Relaxed surfaces of TlCuZn14S16 (P-4m2)

Miller indices refer to the conventional cell with roughly a = 7.7 Å, c = 10.8 Å. A slab's termination, or an adsorbate's site, needn't be the most stable one. Unless it was free, the lattice is the bulk crystal's, which may come from another functional.

A (100) slab (2 Cu, 32 S, 2 Tl and 28 Zn atoms), relaxed in r2SCAN with the first 32 atoms held:
64
Lattice="7.6639 0 0 0 10.8282 0 0 0 27.8151" pbc="T T F"
Cu 3.832 0 11.032
S 1.921 4.082 11.032
S 5.742 4.082 11.032
Zn 0 5.419 11.032
Zn 3.832 5.414 11.032
S 1.952 9.494 11.032
S 5.712 9.494 11.032
Zn 0 10.712 11.032
S 0 1.466 12.809
S 3.832 1.334 12.912
Zn 2.008 2.737 12.94
Zn 5.656 2.737 12.94
S 3.832 6.746 12.942
Zn 1.924 8.091 12.856
Zn 5.74 8.091 12.856
S 0 6.761 12.951
Tl 0 0 14.864
Zn 3.832 0.116 14.864
S 1.913 4.068 14.864
S 5.751 4.068 14.864
Zn 0 5.414 14.864
Zn 3.832 5.409 14.864
S 2.055 9.362 14.864
S 5.609 9.362 14.864
S 3.832 1.334 16.815
Zn 2.008 2.737 16.788
Zn 5.656 2.737 16.788
S 3.832 6.746 16.785
S 0 6.761 16.777
S 0 1.466 16.919
Zn 1.924 8.091 16.872
Zn 5.74 8.091 16.872
S 1.911 3.998 7.098
S 5.753 3.998 7.098
S 2.119 9.249 7.08
S 5.545 9.249 7.08
Tl 0 10.603 7.307
Zn 3.832 5.049 7.642
Zn 0 5.057 7.649
Zn 3.832 10.524 7.815
Zn 1.956 2.771 9.073
Zn 5.708 2.771 9.073
S 0 6.789 9.124
S 3.832 6.769 9.139
S 3.832 1.417 9.199
S 0 1.466 9.243
Zn 1.922 8.129 9.155
Zn 5.742 8.129 9.155
S 1.923 4.082 18.685
S 5.741 4.082 18.685
S 1.96 9.538 18.665
S 5.704 9.538 18.665
Cu 3.832 0.088 18.839
Zn 0 5.424 18.771
Zn 3.832 5.432 18.796
Zn 0 10.767 18.86
Zn 1.918 7.8 20.134
Zn 5.746 7.8 20.134
Zn 1.948 2.317 20.167
Zn 5.716 2.317 20.167
S 0 1.306 20.706
S 0 6.731 20.674
S 3.832 6.736 20.692
S 3.832 1.298 20.769

A (100) slab (2 Cu, 32 S, 2 Tl and 28 Zn atoms), relaxed in r2SCAN with the first 32 atoms held:
64
Lattice="7.6639 0 0 0 10.8282 0 0 0 27.9509" pbc="T T F"
Tl 0 0 11.032
Zn 3.832 0.116 11.032
S 1.913 4.068 11.032
S 5.751 4.068 11.032
Zn 0 5.414 11.032
Zn 3.832 5.409 11.032
S 2.055 9.362 11.032
S 5.609 9.362 11.032
S 0 6.761 12.945
S 3.832 1.334 12.983
Zn 2.008 2.737 12.956
Zn 5.656 2.737 12.956
S 3.832 6.746 12.953
Zn 1.924 8.091 13.04
Zn 5.74 8.091 13.04
S 0 1.466 13.087
Cu 3.832 0 14.864
S 1.921 4.082 14.864
S 5.742 4.082 14.864
Zn 0 5.419 14.864
Zn 3.832 5.414 14.864
S 1.952 9.494 14.864
S 5.712 9.494 14.864
Zn 0 10.712 14.864
S 0 1.466 16.641
S 3.832 1.334 16.744
Zn 1.924 8.091 16.688
Zn 5.74 8.091 16.688
Zn 2.008 2.737 16.772
Zn 5.656 2.737 16.772
S 3.832 6.746 16.774
S 0 6.761 16.783
S 1.907 4.038 7.091
S 5.757 4.038 7.091
S 1.969 9.423 7.081
S 5.695 9.423 7.081
Zn 0 10.371 7.506
Zn 3.832 5.073 7.616
Zn 0 5.098 7.655
Cu 3.832 10.476 7.7
S 0 1.441 8.942
Zn 1.941 8.126 8.928
Zn 5.723 8.126 8.928
Zn 1.975 2.763 9.017
Zn 5.689 2.763 9.017
S 3.832 1.383 9.114
S 3.832 6.766 9.142
S 0 6.81 9.164
Zn 3.832 0.146 18.722
S 1.912 4.104 18.679
S 5.752 4.104 18.679
Zn 3.832 5.445 18.73
Zn 0 5.458 18.734
S 2.081 9.381 18.703
S 5.583 9.381 18.703
Tl 0 0.062 18.818
Zn 1.948 7.675 20.211
Zn 5.716 7.675 20.211
Zn 1.954 2.483 20.257
Zn 5.709 2.483 20.257
S 3.832 1.327 20.737
S 0 6.677 20.723
S 3.832 6.585 20.765
S 0 1.545 20.971

A (201) slab (3 Cu, 48 S, 3 Tl and 42 Zn atoms), relaxed in r2SCAN with the first 38 atoms held:
96
Lattice="7.6639 0 0 0 22.9725 0 0 0 24.8602" pbc="T T F"
Zn 1.924 6.958 10.435
Zn 5.74 6.958 10.435
S 1.921 2.57 10.817
S 5.742 2.57 10.817
S 1.913 14.042 10.812
S 5.751 14.042 10.812
Zn 0 3.83 11.263
Zn 3.832 3.826 11.262
Zn 0 15.312 11.262
Zn 3.832 15.307 11.26
S 0 22.483 11.62
S 3.832 10.814 11.74
S 3.832 22.324 11.673
S 0 10.904 11.882
Zn 2.008 0.665 12.167
Zn 5.656 0.665 12.167
Zn 2.008 12.146 12.182
Zn 5.656 12.146 12.182
S 1.952 7.672 12.623
S 5.712 7.672 12.623
S 2.055 19.034 12.579
S 5.609 19.034 12.579
Zn 0 8.82 13.029
Cu 3.832 8.929 13.068
Tl 0 20.416 13.068
Zn 3.832 20.525 13.107
S 3.832 4.444 13.507
S 0 4.455 13.52
S 0 15.943 13.514
S 3.832 15.926 13.517
Zn 1.924 5.741 13.874
Zn 5.74 5.741 13.874
Zn 1.924 17.166 14.048
Zn 5.74 17.166 14.048
S 1.913 1.278 14.425
S 5.751 1.278 14.425
S 1.921 12.778 14.43
S 5.742 12.778 14.43
S 1.915 3.797 7.13
S 5.749 3.797 7.13
S 1.922 15.271 7.133
S 5.742 15.271 7.133
S 0 12.218 7.933
Zn 0 4.585 7.98
Zn 3.832 4.576 7.982
Zn 0 16.025 7.972
Zn 3.832 16.05 7.963
S 0 0.636 8.09
S 3.832 12.04 8.11
S 3.832 0.648 8.284
Zn 1.89 1.875 8.435
Zn 5.774 1.875 8.435
Zn 1.973 13.315 8.435
Zn 5.69 13.315 8.435
S 2.057 8.72 8.952
S 5.607 8.72 8.952
S 1.968 20.47 8.981
S 5.696 20.47 8.981
Tl 0 10.11 9.231
Zn 0 21.629 9.157
Zn 3.832 10.161 9.406
Cu 3.832 21.72 9.376
S 0 5.731 9.978
S 3.832 5.711 9.981
S 0 17.249 9.951
S 3.832 17.24 9.952
Zn 1.918 18.545 10.075
Zn 5.746 18.545 10.075
Zn 0 2.602 14.912
Zn 3.832 2.584 14.912
Zn 0 14.012 14.89
Zn 3.832 14.017 14.923
Zn 1.886 10.653 15.144
Zn 5.778 10.653 15.144
S 0 9.471 15.383
Zn 1.952 22.273 15.412
Zn 5.712 22.273 15.412
S 3.832 9.563 15.511
S 3.832 21.031 15.473
S 0 21.143 15.848
Zn 3.832 7.356 16.039
S 1.862 6.331 16.218
S 5.802 6.331 16.218
Cu 3.832 18.945 16.162
S 1.95 17.831 16.346
S 5.714 17.831 16.346
Zn 0 18.897 16.301
Zn 1.948 4.206 16.97
Zn 5.716 4.206 16.97
Zn 1.903 15.648 17.044
Zn 5.761 15.648 17.044
S 3.832 2.984 17.201
S 0 3.053 17.19
S 0 14.489 17.2
S 3.832 14.528 17.217
Tl 0 7.899 17.81

A (201) slab (3 Cu, 48 S, 3 Tl and 42 Zn atoms), relaxed in r2SCAN with the first 38 atoms held:
96
Lattice="7.6639 0 0 0 22.9725 0 0 0 24.8602" pbc="T T F"
Zn 1.924 6.958 10.435
Zn 5.74 6.958 10.435
S 1.921 2.57 10.817
S 5.742 2.57 10.817
S 1.913 14.042 10.812
S 5.751 14.042 10.812
Zn 0 3.83 11.263
Zn 3.832 3.826 11.262
Zn 0 15.312 11.262
Zn 3.832 15.307 11.26
S 0 22.483 11.62
S 3.832 10.814 11.74
S 3.832 22.324 11.673
S 0 10.904 11.882
Zn 2.008 0.665 12.167
Zn 5.656 0.665 12.167
Zn 2.008 12.146 12.182
Zn 5.656 12.146 12.182
S 1.952 7.672 12.623
S 5.712 7.672 12.623
S 2.055 19.034 12.579
S 5.609 19.034 12.579
Zn 0 8.82 13.029
Cu 3.832 8.929 13.068
Tl 0 20.416 13.068
Zn 3.832 20.525 13.107
S 3.832 4.444 13.507
S 0 4.455 13.52
S 0 15.943 13.514
S 3.832 15.926 13.517
Zn 1.924 5.741 13.874
Zn 5.74 5.741 13.874
Zn 1.924 17.166 14.048
Zn 5.74 17.166 14.048
S 1.913 1.278 14.425
S 5.751 1.278 14.425
S 1.921 12.778 14.43
S 5.742 12.778 14.43
S 1.919 3.767 7.143
S 5.745 3.767 7.143
S 1.921 15.276 7.137
S 5.743 15.276 7.137
S 0 12.216 7.928
Zn 0 4.554 7.99
Zn 3.832 4.56 7.991
Zn 0 16.035 7.975
Zn 3.832 16.054 7.965
S 0 0.631 8.11
S 3.832 12.05 8.147
S 3.832 0.602 8.206
Zn 1.963 13.32 8.436
Zn 5.701 13.32 8.436
Zn 1.909 1.844 8.452
Zn 5.754 1.844 8.452
S 2.055 8.718 8.95
S 5.609 8.718 8.95
S 1.962 20.457 8.941
S 5.702 20.457 8.941
Tl 0 10.108 9.232
Zn 0 21.622 9.165
Cu 3.832 21.684 9.338
Zn 3.832 10.143 9.411
S 0 5.728 9.974
S 3.832 5.711 9.979
S 3.832 17.244 9.954
S 0 17.257 9.954
Zn 1.921 18.553 10.08
Zn 5.743 18.553 10.08
Zn 0 2.6 14.913
Zn 3.832 2.582 14.911
Zn 0 14.012 14.89
Zn 3.832 14.017 14.924
Zn 1.884 10.652 15.142
Zn 5.78 10.652 15.142
S 0 9.47 15.384
Zn 1.955 22.274 15.412
Zn 5.709 22.274 15.412
S 3.832 9.561 15.5
S 3.832 21.028 15.478
S 0 21.143 15.844
Zn 3.832 7.355 16.037
S 1.861 6.331 16.218
S 5.802 6.331 16.218
Cu 3.832 18.941 16.167
S 1.949 17.829 16.346
S 5.715 17.829 16.346
Zn 0 18.899 16.303
Zn 1.948 4.205 16.97
Zn 5.716 4.205 16.97
Zn 1.903 15.646 17.045
Zn 5.761 15.646 17.045
S 3.832 2.984 17.2
S 0 3.054 17.191
S 0 14.486 17.2
S 3.832 14.526 17.218
Tl 0 7.897 17.812

A (001) slab (1 Cu, 16 S, 1 Tl and 14 Zn atoms), relaxed in r2SCAN with the first 12 atoms held:
32
Lattice="7.6639 0 0 0 7.6639 0 0 0 25.2282" pbc="T T F"
S 1.952 3.832 11.271
S 5.712 3.832 11.271
S 2.055 0 11.403
S 5.609 0 11.403
Zn 1.924 2.008 12.674
Zn 5.74 2.008 12.674
Zn 1.924 5.656 12.674
Zn 5.74 5.656 12.674
S 0 1.913 14.005
S 3.832 1.921 14.019
S 3.832 5.742 14.019
S 0 5.751 14.005
S 0.02 2.096 8.418
Zn 2.175 2.258 8.41
Zn 5.488 5.406 8.41
S 7.644 5.568 8.418
S 4.254 1.906 8.539
S 3.41 5.758 8.539
Zn 3.832 0 9.8
Tl 0 0 9.883
Cu 3.832 3.832 9.85
Zn 0 3.832 10.052
Zn 0 0 15.362
Zn 3.832 0 15.366
Zn 0 3.832 15.365
Zn 3.832 3.832 15.386
S 1.915 0.196 16.743
S 5.749 7.468 16.743
S 1.91 3.639 16.756
S 5.754 4.025 16.756
Zn 5.754 1.914 16.966
Zn 1.91 5.75 16.966
